Relaxed point defects in Ag2SiSe3 (Cmc21)

Each is one defect in a periodic cell, named by the atoms that it adds and removes. Nearby atoms may have rearranged, and its site needn't be the most stable one. Unless it was free, the lattice is the bulk crystal's, which may come from another functional.

As in place of one Se atom (Ag16AsSe23Si8, charge +1), relaxed in r2SCAN:
48
Lattice="0 7.3285 -6.6651 0 7.3285 6.6651 12.1573 0 0" pbc="T T T"
Se 6.036 8.368 -4.507
Se 7.929 5.105 -4.137
Se 4.128 5.193 -4.125
Se 1.905 8.81 -4.096
Se 10.215 8.829 -3.956
Si 6.058 6.195 -3.582
Si 12.142 9.882 -3.574
Ag 1.811 6.338 -3.355
Ag 10.197 6.279 -3.37
Ag 4.257 9.98 -3.284
Ag 7.804 9.979 -3.323
Se 6.124 6.281 -1.179
As 0.308 10.027 -1.175
Se 12.031 2.664 -1.123
Se 1.75 12.154 -0.999
Se 4.341 2.333 -0.943
Se 1.898 5.836 -0.784
Se 10.238 5.937 -0.765
Se 8.035 9.539 -0.754
Se 8.038 2.204 -0.742
Se 4.199 9.408 -0.726
Se 10.144 13.271 -0.741
Si 6.122 1.182 -0.228
Si 12.12 4.853 -0.235
Si 6.152 8.433 -0.238
Si 11.82 12.01 -0.067
Ag 7.77 12.06 -0.069
Ag 7.942 4.715 -0.007
Ag 4.257 4.763 0.029
Ag 10.437 8.406 -0.005
Ag 4.434 11.888 0.034
Ag 2.043 1.877 0.058
Ag 1.763 8.289 0.097
Ag 10.269 1.053 0.152
Se 12.124 4.709 2.143
Se 6.153 8.329 2.153
Se 12.101 12.038 2.26
Se 4.156 5.148 2.608
Se 7.975 5.127 2.589
Se 10.26 8.806 2.574
Se 1.912 8.778 2.694
Si 6.077 6.185 3.104
Ag 4.307 9.989 3.096
Si 12.146 9.842 3.153
Ag 10.322 6.291 3.318
Ag 7.924 9.957 3.35
Ag 1.808 6.305 3.406
Se 5.988 6.352 5.5

As in place of one Se atom (Ag16AsSe23Si8, atomic moments summing to 0.7 μB), relaxed in r2SCAN:
48
Lattice="0 7.3285 -6.6651 0 7.3285 6.6651 12.1573 0 0" pbc="T T T"
Se 6.071 8.342 -4.491
Se 4.186 5.122 -4.101
Se 7.99 5.118 -4.084
Se 1.885 8.782 -4.101
Se 10.253 8.809 -4.119
Si 6.087 6.17 -3.571
Si 12.151 9.86 -3.513
Ag 1.837 6.278 -3.36
Ag 10.327 6.318 -3.35
Ag 4.213 9.933 -3.359
Ag 7.911 9.936 -3.352
Se 0.02 2.652 -1.162
Se 6.091 6.31 -1.161
As 0.014 9.914 -1.13
Se 4.178 2.211 -0.751
Se 1.922 5.855 -0.766
Se 10.254 5.854 -0.761
Se 4.18 9.522 -0.761
Se 7.996 9.536 -0.754
Se 10.272 13.185 -0.751
Se 7.99 2.215 -0.74
Se 1.914 13.166 -0.741
Si 6.085 1.158 -0.227
Si 0.011 4.821 -0.227
Si 6.09 8.475 -0.231
Si 0.006 12.088 -0.224
Ag 1.773 8.382 -0.056
Ag 10.39 8.385 -0.083
Ag 1.832 1.023 -0.026
Ag 10.355 1.035 -0.039
Ag 4.265 4.72 0.014
Ag 7.904 4.728 0.02
Ag 4.276 12.028 -0.034
Ag 7.922 12.056 -0.02
Se 0.007 4.686 2.158
Se 6.081 8.343 2.175
Se 12.151 12.016 2.191
Se 10.266 8.802 2.545
Se 4.169 5.133 2.599
Se 7.994 5.127 2.608
Se 1.901 8.788 2.559
Si 6.082 6.176 3.102
Si 0.005 9.857 3.101
Ag 10.366 6.31 3.332
Ag 4.244 9.948 3.322
Ag 7.915 9.939 3.336
Ag 1.795 6.3 3.353
Se 6.092 6.325 5.509

As in place of one Se atom (Ag16AsSe23Si8, charge -1), relaxed in r2SCAN:
48
Lattice="0 7.3285 -6.6651 0 7.3285 6.6651 12.1573 0 0" pbc="T T T"
Se 6.072 8.344 -4.486
Se 4.177 5.124 -4.072
Se 8 5.132 -4.061
As 2.014 8.712 -4.103
Se 10.238 8.826 -4.089
Si 6.081 6.172 -3.568
Si 0.097 9.741 -3.644
Ag 10.37 6.333 -3.359
Ag 4.116 9.948 -3.366
Ag 1.78 6.35 -3.309
Ag 7.896 9.949 -3.349
Se 0.016 2.665 -1.187
Se 6.073 6.328 -1.155
Se 12.156 9.994 -1.164
Se 10.265 5.88 -0.767
Se 7.999 9.528 -0.753
Se 1.881 13.213 -0.792
Se 4.17 2.175 -0.749
Se 7.998 2.197 -0.747
Se 1.915 5.852 -0.73
Se 4.191 9.559 -0.742
Se 10.26 13.208 -0.737
Si 6.086 1.159 -0.225
Si 0.005 4.82 -0.213
Si 6.083 8.505 -0.226
Si 0.005 12.125 -0.229
Ag 10.388 1.059 -0.004
Ag 4.263 4.682 -0.01
Ag 7.913 4.722 -0.027
Ag 1.807 8.39 -0.049
Ag 10.388 8.389 -0.025
Ag 7.929 12.039 0.001
Ag 4.213 12.084 -0.018
Ag 1.724 1.057 0.087
Se 12.108 4.645 2.154
Se 6.078 8.353 2.18
Se 0.019 12.013 2.171
Se 4.186 5.14 2.588
Se 7.983 5.128 2.583
Se 1.886 8.773 2.572
Se 10.249 8.773 2.575
Si 6.084 6.184 3.108
Si 12.145 9.846 3.086
Ag 1.772 6.243 3.273
Ag 10.351 6.262 3.332
Ag 4.239 9.944 3.33
Ag 7.91 9.948 3.321
Se 6.098 6.314 5.522

Pd in place of one Ag atom (Ag15PdSe24Si8, charge +1), loosely relaxed in r2SCAN:
48
Lattice="0 7.3285 -6.6651 0 7.3285 6.6651 12.1573 0 0" pbc="T T T"
Se 6.069 8.361 -4.482
Se 1.766 8.712 -4.515
Se 10.184 8.855 -4.163
Se 4.2 5.136 -4.115
Se 7.991 5.137 -4.076
Si 12.118 9.864 -3.717
Ag 4.063 9.932 -3.579
Si 6.087 6.199 -3.548
Ag 1.823 6.318 -3.456
Ag 10.266 6.381 -3.31
Ag 7.863 9.986 -3.343
Se 0.101 9.922 -1.273
Se 12.128 2.683 -1.145
Se 6.031 6.28 -1.148
Se 1.963 5.864 -0.861
Se 4.21 9.547 -0.909
Se 8.015 2.202 -0.768
Se 8.01 9.483 -0.776
Se 10.251 13.1 -0.818
Se 4.13 2.142 -0.704
Se 10.302 5.87 -0.726
Se 1.992 13.122 -0.454
Pd 1.351 0.798 -0.355
Si 6.079 8.456 -0.281
Si 6.091 1.184 -0.232
Si 0.074 4.882 -0.189
Si 12.127 12.053 -0.225
Ag 10.388 0.928 -0.076
Ag 7.9 4.71 -0.076
Ag 1.944 8.335 -0.052
Ag 10.406 8.396 -0.004
Ag 7.836 11.958 0.022
Ag 4.201 4.628 0.11
Ag 4.729 11.877 0.071
Se 6.031 8.37 2.129
Se 0.19 4.749 2.196
Se 12.053 12.01 2.175
Se 7.887 5.13 2.524
Se 1.946 8.898 2.535
Se 10.276 8.744 2.607
Se 4.031 5.238 2.67
Si 6.016 6.214 3.093
Si 12.142 9.863 3.1
Ag 10.332 6.161 3.233
Ag 7.893 9.937 3.301
Ag 4.343 10.022 3.434
Ag 2.045 6.812 3.921
Se 6.172 6.365 5.48

Pd in place of one Ag atom (Ag15PdSe24Si8, charge +3), loosely relaxed in r2SCAN:
48
Lattice="0 7.3285 -6.6651 0 7.3285 6.6651 12.1573 0 0" pbc="T T T"
Se 5.988 8.346 -4.465
Se 1.744 8.677 -4.482
Se 10.147 8.827 -4.187
Se 4.177 5.087 -4.061
Se 7.971 5.132 -4.077
Si 12.07 9.862 -3.706
Si 6.064 6.191 -3.527
Ag 3.984 9.937 -3.502
Ag 1.842 6.302 -3.371
Ag 10.229 6.387 -3.286
Ag 7.826 9.936 -3.335
Se 0.063 9.908 -1.272
Se 12.155 2.65 -1.131
Se 6.027 6.282 -1.131
Se 4.208 9.548 -0.883
Se 1.946 5.866 -0.811
Se 8.013 9.496 -0.773
Se 10.248 13.103 -0.817
Se 4.09 2.168 -0.683
Se 7.982 2.208 -0.726
Se 10.271 5.818 -0.744
Se 2.012 13.115 -0.467
Pd 1.491 0.829 -0.287
Si 6.084 8.455 -0.265
Si 6.059 1.156 -0.199
Si 0.052 4.842 -0.169
Si 12.126 12.043 -0.217
Ag 10.368 0.927 -0.101
Ag 1.924 8.357 -0.063
Ag 7.865 4.702 0.029
Ag 10.375 8.335 -0.006
Ag 7.845 11.968 0.034
Ag 4.175 4.652 0.133
Ag 4.612 11.902 0.1
Se 6.053 8.378 2.147
Se 0.15 4.736 2.213
Se 12.058 12.011 2.181
Se 1.928 8.876 2.521
Se 7.865 5.111 2.59
Se 10.249 8.75 2.591
Se 4.004 5.235 2.684
Si 5.993 6.23 3.112
Si 12.133 9.858 3.089
Ag 10.316 6.198 3.257
Ag 7.907 9.957 3.371
Ag 4.308 9.96 3.451
Ag 2.105 6.836 3.954
Se 6.119 6.355 5.505

Pd in place of one Ag atom (Ag15PdSe24Si8, charge -1), loosely relaxed in r2SCAN:
48
Lattice="0 7.3285 -6.6651 0 7.3285 6.6651 12.1573 0 0" pbc="T T T"
Se 6.091 8.325 -4.472
Se 4.211 5.081 -4.093
Se 7.997 5.097 -4.065
Se 1.926 8.73 -4.129
Se 10.267 8.8 -4.084
Si 6.094 6.161 -3.555
Si 0.052 9.809 -3.585
Ag 10.353 6.289 -3.363
Ag 1.861 6.246 -3.335
Ag 4.223 9.916 -3.336
Ag 7.913 9.94 -3.325
Se 0.135 2.627 -1.152
Se 0.037 10.01 -1.171
Se 6.072 6.307 -1.143
Se 10.28 5.873 -0.761
Se 10.249 13.181 -0.773
Se 8.042 2.143 -0.71
Se 1.938 5.884 -0.741
Se 8 9.51 -0.729
Se 4.191 9.554 -0.727
Se 1.868 13.371 -0.728
Se 4.062 2.08 -0.64
Si 0.033 4.803 -0.265
Si 6.073 1.174 -0.239
Si 6.084 8.484 -0.206
Si 0.036 12.188 -0.248
Ag 4.139 12.104 -0.062
Ag 10.551 1.001 0.007
Ag 4.264 4.612 -0.049
Ag 7.92 4.679 -0.04
Ag 1.816 8.399 -0.025
Ag 10.409 8.383 -0.015
Ag 7.916 12.034 -0.011
Pd 1.663 1.14 0.06
Se 0.039 4.644 2.141
Se 6.054 8.345 2.203
Se 0.019 12.015 2.153
Se 4.199 5.105 2.563
Se 7.996 5.12 2.573
Se 1.913 8.779 2.57
Se 10.277 8.791 2.578
Si 6.089 6.164 3.112
Si 0.023 9.856 3.119
Ag 1.834 6.251 3.328
Ag 10.381 6.264 3.293
Ag 7.914 9.916 3.37
Ag 4.234 9.94 3.468
Se 6.085 6.306 5.513

Pd in place of one Ag atom (Ag15PdSe24Si8, atomic moments summing to 0.8 μB), loosely relaxed in r2SCAN:
48
Lattice="0 7.3285 -6.6651 0 7.3285 6.6651 12.1573 0 0" pbc="T T T"
Se 6.043 8.353 -4.477
Se 1.768 8.693 -4.418
Se 10.177 8.858 -4.156
Se 4.176 5.127 -4.099
Se 7.975 5.132 -4.078
Si 12.122 9.853 -3.694
Si 6.067 6.186 -3.553
Ag 4.017 9.942 -3.585
Ag 1.777 6.293 -3.391
Ag 10.271 6.381 -3.319
Ag 7.838 9.976 -3.339
Se 0.071 9.936 -1.263
Se 0.009 2.668 -1.167
Se 6.028 6.282 -1.148
Se 4.212 9.538 -0.908
Se 1.938 5.851 -0.817
Se 8.006 9.486 -0.769
Se 10.247 13.109 -0.846
Se 4.097 2.112 -0.699
Se 8.01 2.168 -0.746
Se 10.273 5.863 -0.737
Se 1.988 13.087 -0.519
Pd 1.528 0.856 -0.325
Si 6.077 8.462 -0.273
Si 6.075 1.171 -0.231
Si 0.036 4.84 -0.209
Si 12.135 12.08 -0.242
Ag 7.89 4.685 -0.084
Ag 1.918 8.35 -0.117
Ag 10.489 0.909 -0.035
Ag 10.407 8.388 -0.025
Ag 4.593 11.91 0.047
Ag 7.852 11.984 0.007
Ag 4.211 4.605 0.083
Se 6.045 8.368 2.139
Se 0.175 4.724 2.178
Se 12.031 12.024 2.166
Se 7.903 5.127 2.523
Se 1.926 8.935 2.465
Se 4.048 5.236 2.649
Se 10.267 8.757 2.582
Si 6.022 6.2 3.083
Si 12.136 9.874 3.089
Ag 10.353 6.183 3.197
Ag 7.903 9.935 3.33
Ag 4.321 9.996 3.431
Ag 2.06 6.846 3.865
Se 6.138 6.343 5.48

Pd in place of one Ag atom (Ag15PdSe24Si8, charge +2, atomic moments summing to 0.8 μB), loosely relaxed in r2SCAN:
48
Lattice="0 7.3285 -6.6651 0 7.3285 6.6651 12.1573 0 0" pbc="T T T"
Se 6.028 8.352 -4.482
Se 1.764 8.702 -4.503
Se 10.174 8.835 -4.186
Se 4.194 5.116 -4.098
Se 7.986 5.131 -4.087
Si 12.096 9.868 -3.724
Si 6.083 6.193 -3.545
Ag 4.03 9.938 -3.545
Ag 1.836 6.312 -3.422
Ag 7.852 9.957 -3.361
Ag 10.262 6.37 -3.322
Se 0.096 9.922 -1.286
Se 0.003 2.675 -1.15
Se 6.037 6.288 -1.147
Se 4.213 9.55 -0.907
Se 1.95 5.874 -0.848
Se 10.286 5.855 -0.753
Se 8.019 9.496 -0.794
Se 10.256 13.104 -0.827
Se 4.128 2.174 -0.701
Se 8.018 2.2 -0.748
Se 2.014 13.121 -0.457
Pd 1.446 0.823 -0.323
Si 6.091 8.464 -0.284
Si 6.09 1.173 -0.221
Si 0.056 4.869 -0.193
Si 12.134 12.052 -0.236
Ag 10.427 0.924 -0.1
Ag 1.941 8.351 -0.056
Ag 7.894 4.706 -0.044
Ag 10.405 8.382 -0.022
Ag 7.837 11.964 0.019
Ag 4.181 4.667 0.106
Ag 4.691 11.886 0.079
Se 6.051 8.381 2.128
Se 0.165 4.742 2.189
Se 12.067 12.004 2.164
Se 7.873 5.118 2.538
Se 1.947 8.884 2.522
Se 10.271 8.747 2.584
Se 4.019 5.245 2.668
Si 6.009 6.229 3.089
Si 12.144 9.856 3.085
Ag 10.314 6.181 3.234
Ag 7.909 9.943 3.339
Ag 4.325 9.996 3.43
Ag 2.124 6.832 3.946
Se 6.148 6.367 5.48

B in place of one Si atom (Ag16BSe24Si7, charge -1), loosely relaxed in r2SCAN+rVV10:
48
Lattice="0 7.3331 -6.6349 0 7.3331 6.6349 11.9217 0 0" pbc="T T T"
Se 5.956 8.379 -4.442
Se 4.033 5.233 -4.057
Se 10.21 8.93 -4.058
Se 7.887 5.213 -4.026
Se 1.705 8.901 -4.034
B 0.001 9.884 -3.651
Si 5.961 6.232 -3.537
Ag 4.036 10 -3.364
Ag 1.592 6.446 -3.26
Ag 10.309 6.473 -3.288
Ag 7.862 9.975 -3.331
Se 0.01 10.049 -1.365
Se 11.918 2.63 -1.181
Se 5.96 6.342 -1.131
Se 4.042 2.133 -0.773
Se 10.045 5.812 -0.751
Se 4.043 9.486 -0.776
Se 1.888 13.191 -0.767
Se 10.032 13.174 -0.813
Se 7.874 2.159 -0.727
Se 1.875 5.822 -0.721
Se 7.869 9.511 -0.739
Si 11.92 12.079 -0.299
Si 5.959 1.133 -0.22
Si 11.92 4.728 -0.175
Si 5.958 8.486 -0.225
Ag 10.328 8.349 -0.102
Ag 1.595 8.354 -0.062
Ag 4.209 4.61 -0.004
Ag 7.709 4.644 0.032
Ag 4.184 11.952 0.031
Ag 10.24 0.92 0.094
Ag 1.674 0.95 0.105
Ag 7.729 11.985 0.053
Se 11.918 11.964 2.129
Se 0.019 4.484 2.194
Se 5.966 8.352 2.184
Se 4.063 5.183 2.55
Se 1.89 8.778 2.526
Se 10.032 8.789 2.49
Se 7.867 5.161 2.593
Si 5.965 6.202 3.098
Si 11.92 9.846 3.051
Ag 10.308 6.306 3.249
Ag 1.638 6.295 3.292
Ag 7.75 10.04 3.339
Ag 4.179 10.062 3.297
Se 5.957 6.32 5.51

B in place of one Si atom (Ag16BSe24Si7, charge +1, atomic moments summing to 1.5 μB), relaxed in r2SCAN+rVV10:
48
Lattice="0 7.3331 -6.6349 0 7.3331 6.6349 11.9217 0 0" pbc="T T T"
Se 5.955 8.391 -4.435
Se 10.222 8.929 -4.056
Se 1.713 8.952 -4.065
Se 4.021 5.242 -4.018
Se 7.9 5.241 -4.042
B 0.001 9.926 -3.637
Si 5.962 6.247 -3.524
Ag 1.561 6.514 -3.267
Ag 10.356 6.479 -3.262
Ag 4.082 10.003 -3.283
Ag 7.86 10 -3.299
Se 0.007 10.05 -1.394
Se 11.917 2.606 -1.189
Se 5.966 6.321 -1.117
Se 4.042 2.141 -0.754
Se 7.881 2.137 -0.752
Se 1.883 5.782 -0.761
Se 10.025 5.786 -0.751
Se 1.904 13.175 -0.82
Se 10.026 13.171 -0.821
Se 4.037 9.483 -0.727
Se 7.883 9.488 -0.741
Si 0.004 12.091 -0.31
Si 5.959 1.112 -0.207
Si 11.915 4.705 -0.198
Si 5.96 8.457 -0.208
Ag 1.562 8.299 -0.108
Ag 10.359 8.317 -0.12
Ag 4.224 4.608 0.034
Ag 1.708 0.913 0.09
Ag 10.21 0.917 0.088
Ag 7.689 4.594 0.056
Ag 4.164 11.957 0.083
Ag 7.744 11.959 0.057
Se 0.014 11.974 2.11
Se 11.903 4.503 2.187
Se 5.963 8.352 2.197
Se 1.891 8.792 2.471
Se 10.024 8.81 2.464
Se 4.053 5.169 2.574
Se 7.875 5.173 2.588
Si -0.001 9.852 3.034
Si 5.96 6.209 3.116
Ag 1.615 6.328 3.241
Ag 10.303 6.354 3.246
Ag 4.153 10.055 3.309
Ag 7.757 10.075 3.326
Se 5.949 6.304 5.528

B in place of one Si atom (Ag16BSe24Si7, atomic moments summing to 0.8 μB), loosely relaxed in r2SCAN+rVV10:
48
Lattice="0 7.3331 -6.6349 0 7.3331 6.6349 11.9217 0 0" pbc="T T T"
Se 5.967 8.404 -4.421
Se 10.21 8.943 -4.051
Se 1.708 8.97 -4.058
Se 7.894 5.246 -4.011
Se 4.026 5.255 -4.013
B 11.913 9.92 -3.653
Si 5.963 6.26 -3.514
Ag 1.571 6.531 -3.265
Ag 10.369 6.482 -3.307
Ag 4.068 9.997 -3.295
Ag 7.872 10.022 -3.295
Se 11.914 10.061 -1.372
Se 0.002 2.612 -1.185
Se 5.963 6.35 -1.105
Se 1.885 5.798 -0.751
Se 10.039 5.799 -0.773
Se 1.895 13.179 -0.822
Se 10.028 13.178 -0.811
Se 4.041 2.146 -0.742
Se 7.88 2.152 -0.738
Se 4.038 9.503 -0.724
Se 7.87 9.509 -0.722
Si 0.002 12.092 -0.3
Si 5.962 1.129 -0.199
Si 11.919 4.716 -0.198
Si 5.956 8.484 -0.193
Ag 1.554 8.317 -0.117
Ag 10.351 8.321 -0.125
Ag 4.236 4.621 0.038
Ag 1.696 0.899 0.12
Ag 10.229 0.916 0.107
Ag 7.702 4.623 0.051
Ag 4.179 11.97 0.089
Ag 7.734 11.972 0.086
Se 0.032 11.975 2.126
Se 11.899 4.505 2.184
Se 5.953 8.362 2.219
Se 1.886 8.792 2.477
Se 10.027 8.817 2.463
Se 4.06 5.172 2.586
Se 7.873 5.191 2.596
Si -0.001 9.853 3.046
Si 5.96 6.219 3.131
Ag 1.612 6.324 3.235
Ag 10.309 6.361 3.257
Ag 4.137 10.069 3.32
Ag 7.758 10.07 3.332
Se 5.956 6.314 5.544

Ga in place of one Si atom (Ag16GaSe24Si7, charge +1, atomic moments summing to 1.5 μB), relaxed in r2SCAN+rVV10:
48
Lattice="0 7.3331 -6.6349 0 7.3331 6.6349 11.9217 0 0" pbc="T T T"
Ag 1.9 7.801 -6.151
Se 5.953 8.315 -4.448
Se 7.856 5.171 -4.162
Se 9.874 8.837 -4.23
Se 4.064 5.12 -4.099
Se 2.066 8.98 -3.949
Si 5.955 6.189 -3.563
Ga 11.85 9.887 -3.551
Ag 1.729 6.48 -3.508
Ag 10.115 6.477 -3.334
Ag 7.676 10.072 -3.225
Ag 4.436 10.169 -3.223
Se 5.938 6.291 -1.157
Se 0.237 2.678 -1.103
Se 11.71 9.926 -1.05
Se 1.88 5.914 -0.917
Se 1.887 13.016 -0.881
Se 9.977 5.777 -0.849
Se 10.059 13.202 -0.833
Se 3.957 2.049 -0.681
Se 7.828 2.104 -0.75
Se 4.049 9.446 -0.747
Se 7.902 9.426 -0.721
Si 0.009 4.829 -0.263
Si 5.918 1.077 -0.207
Si 5.96 8.428 -0.22
Si 11.882 12.036 -0.225
Ag 10.348 1.02 -0.11
Ag 4.117 4.583 -0.081
Ag 7.782 11.949 -0.102
Ag 7.64 4.566 0.004
Ag 1.615 8.309 0.017
Ag 4.243 11.919 -0.014
Ag 10.132 8.105 0.253
Se 0.037 4.77 2.068
Se 5.962 8.35 2.18
Se 11.878 12.064 2.182
Se 4.048 5.208 2.485
Se 7.877 5.175 2.532
Se 1.91 8.922 2.529
Se 9.97 8.968 2.701
Si 5.962 6.215 3.061
Ag 10.251 6.439 3.204
Si 0.015 9.941 3.159
Ag 1.702 6.471 3.259
Ag 7.517 10.157 3.425
Ag 4.252 10.042 3.46
Se 5.957 6.29 5.468

Ga in place of one Si atom (Ag16GaSe24Si7, charge +3), relaxed in r2SCAN+rVV10:
48
Lattice="0 7.3331 -6.6349 0 7.3331 6.6349 11.9217 0 0" pbc="T T T"
Se 1.231 8.41 -4.448
Se 5.931 8.406 -4.419
Se 10.697 8.435 -4.447
Se 4.103 5.154 -4.296
Se 7.784 5.162 -4.263
Si 5.935 6.23 -3.594
Ga 0.002 10.255 -3.383
Ag 1.93 6.182 -3.309
Ag 9.916 6.266 -3.267
Ag 7.448 10.248 -3.135
Ag 4.449 10.28 -3.124
Se 5.89 6.228 -1.192
Se 11.918 2.721 -1.1
Se 11.88 9.92 -1.016
Se 1.939 5.879 -0.778
Se 7.937 9.293 -0.816
Se 4.022 9.385 -0.766
Se 4.026 2.192 -0.722
Se 7.832 2.247 -0.714
Se 9.998 5.853 -0.736
Se 1.971 12.934 -0.693
Se 9.968 13.02 -0.714
Ag 1.749 0.819 -0.443
Ag 10.063 0.906 -0.423
Si 5.962 8.354 -0.271
Si 5.943 1.176 -0.161
Si 0.016 4.878 -0.18
Ag 7.585 11.77 -0.207
Ag 4.542 11.856 -0.236
Si 11.905 12.041 -0.142
Ag 7.676 4.696 0.043
Ag 4.149 4.628 0.106
Ag 1.689 8.239 0.168
Ag 10.229 8.209 0.247
Se 5.963 8.383 2.121
Se 0.118 4.999 2.172
Se 11.858 12.057 2.23
Se 7.909 5.231 2.567
Se 4.024 5.283 2.608
Se 1.95 9.005 2.604
Se 9.965 8.934 2.688
Si 5.984 6.282 3.057
Si 11.911 9.958 3.143
Ag 4.396 10.188 3.444
Ag 7.542 10.161 3.416
Ag 10.198 6.516 3.505
Ag 1.818 6.709 3.665
Se 6.069 6.421 5.456

Ga in place of one Si atom (Ag16GaSe24Si7, charge +2, atomic moments summing to 0.8 μB), loosely relaxed in r2SCAN+rVV10:
48
Lattice="0 7.3331 -6.6349 0 7.3331 6.6349 11.9217 0 0" pbc="T T T"
Se 1.23 8.448 -4.426
Se 5.925 8.405 -4.433
Se 10.677 8.487 -4.445
Se 4.105 5.161 -4.281
Se 7.797 5.182 -4.241
Si 5.938 6.235 -3.59
Ga 11.919 10.27 -3.35
Ag 1.924 6.207 -3.315
Ag 9.935 6.307 -3.271
Ag 7.462 10.229 -3.136
Ag 4.443 10.29 -3.136
Se 5.892 6.219 -1.196
Se 0.006 2.709 -1.106
Se 11.864 9.912 -0.995
Se 1.928 5.879 -0.776
Se 7.93 9.289 -0.814
Se 4.022 9.37 -0.79
Se 4.041 2.192 -0.735
Se 7.825 2.257 -0.717
Se 10.003 5.838 -0.745
Se 1.968 12.923 -0.695
Se 9.979 13.012 -0.745
Ag 1.796 0.82 -0.423
Ag 10.035 0.897 -0.428
Si 5.959 8.349 -0.284
Si 5.948 1.164 -0.178
Si 0.017 4.865 -0.192
Ag 4.533 11.835 -0.196
Ag 7.605 11.761 -0.157
Si 11.904 12.045 -0.137
Ag 4.144 4.626 0.101
Ag 7.679 4.707 0.051
Ag 1.68 8.24 0.174
Ag 10.23 8.178 0.262
Se 5.968 8.377 2.114
Se 0.128 4.992 2.165
Se 11.854 12.072 2.237
Se 7.901 5.224 2.575
Se 4.013 5.293 2.598
Se 1.943 9.005 2.606
Se 9.966 8.948 2.684
Si 5.976 6.273 3.062
Si 11.911 9.964 3.147
Ag 4.389 10.171 3.422
Ag 7.547 10.158 3.401
Ag 10.214 6.512 3.463
Ag 1.794 6.7 3.661
Se 6.07 6.399 5.46

Ga in place of one Si atom (Ag32GaSe48Si15, charge -1), relaxed in r2SCAN+rVV10:
96
Lattice="11.9217 -7.3331 0 -11.9217 -7.3331 0 0 -7.3331 -13.2699" pbc="T T T"
Ag -4.177 -17.361 -13.251
Ag 4.257 -9.98 -13.259
Ag 4.179 -17.365 -13.226
Ag -1.717 -13.687 -13.204
Ag 1.712 -13.709 -13.222
Ag 10.274 -13.692 -13.247
Se 0.007 -17.274 -11.179
Se -5.903 -13.686 -11.12
Se 5.909 -13.685 -11.12
Se 0.006 -10.003 -11.103
Se -9.919 -13.265 -10.763
Se -4.038 -16.868 -10.688
Se 4.035 -16.878 -10.675
Se 9.911 -13.274 -10.733
Se -1.93 -13.165 -10.673
Se 1.916 -13.157 -10.684
Se -4.064 -9.519 -10.713
Se 4.06 -9.53 -10.7
Ga -0.002 -19.543 -10.239
Si -5.95 -15.833 -10.203
Si 5.946 -15.832 -10.203
Si -0.006 -12.149 -10.19
Ag -1.682 -15.654 -9.951
Ag 1.69 -15.641 -9.957
Ag -7.698 -12.049 -9.973
Ag 7.69 -12.027 -9.98
Ag -4.297 -11.956 -9.882
Ag 4.287 -11.976 -9.875
Ag -1.681 -8.339 -9.894
Ag 1.687 -8.317 -9.904
Se -0.018 -11.992 -7.794
Se -5.975 -8.333 -7.801
Se 5.948 -8.329 -7.802
Se -0.003 -4.679 -7.726
Se -1.888 -16.165 -7.391
Se 1.878 -16.159 -7.396
Se -7.855 -12.476 -7.385
Se -4.026 -12.523 -7.358
Se 4.017 -12.53 -7.352
Se 7.848 -12.478 -7.391
Se -1.917 -8.821 -7.355
Se 1.91 -8.83 -7.368
Si -5.96 -13.518 -6.867
Si 5.954 -13.521 -6.868
Si -0.005 -9.856 -6.867
Si -0.003 -17.238 -6.834
Ag -4.282 -10.037 -6.664
Ag 4.266 -10.042 -6.657
Ag 7.69 -9.993 -6.651
Ag -1.653 -13.726 -6.576
Ag 1.632 -13.723 -6.591
Ag -7.712 -9.991 -6.635
Ag 1.709 -6.353 -6.622
Ag -1.713 -6.338 -6.604
Se 0.007 -10.006 -4.48
Se -5.945 -6.335 -4.47
Se 5.954 -6.331 -4.468
Se 0.014 -2.636 -4.436
Se -1.912 -13.157 -4.057
Se 1.908 -13.142 -4.064
Se -7.878 -9.501 -4.069
Se -4.072 -9.511 -4.102
Se 4.071 -9.522 -4.102
Se 7.874 -9.491 -4.078
Se 1.91 -5.804 -4.059
Se -1.916 -5.81 -4.048
Si 5.963 -8.476 -3.55
Si -0.004 -12.132 -3.514
Si -5.967 -8.478 -3.547
Si -0.002 -4.79 -3.529
Ag -1.701 -8.311 -3.398
Ag 1.717 -8.298 -3.407
Ag -4.265 -11.966 -3.302
Ag 4.276 -11.98 -3.296
Ag -10.197 -8.264 -3.288
Ag 10.209 -8.289 -3.295
Ag -4.261 -4.621 -3.299
Ag 4.259 -4.635 -3.285
Se -0.031 -11.939 -1.151
Se -5.926 -8.336 -1.155
Se 5.898 -8.332 -1.16
Se -0.003 -4.677 -1.135
Se -4.051 -12.507 -0.76
Se 4.05 -12.504 -0.758
Se -1.911 -8.773 -0.833
Se 1.914 -8.791 -0.842
Se 10.013 -8.829 -0.751
Se -10.024 -8.822 -0.746
Se -4.052 -5.135 -0.746
Se 4.046 -5.132 -0.736
Si -0.001 -9.765 -0.23
Si -5.954 -6.18 -0.241
Si 5.951 -6.177 -0.241
Si -0.005 -2.528 -0.228
Ag 1.632 -13.671 -0.019
Ag -4.285 -2.652 -0.009
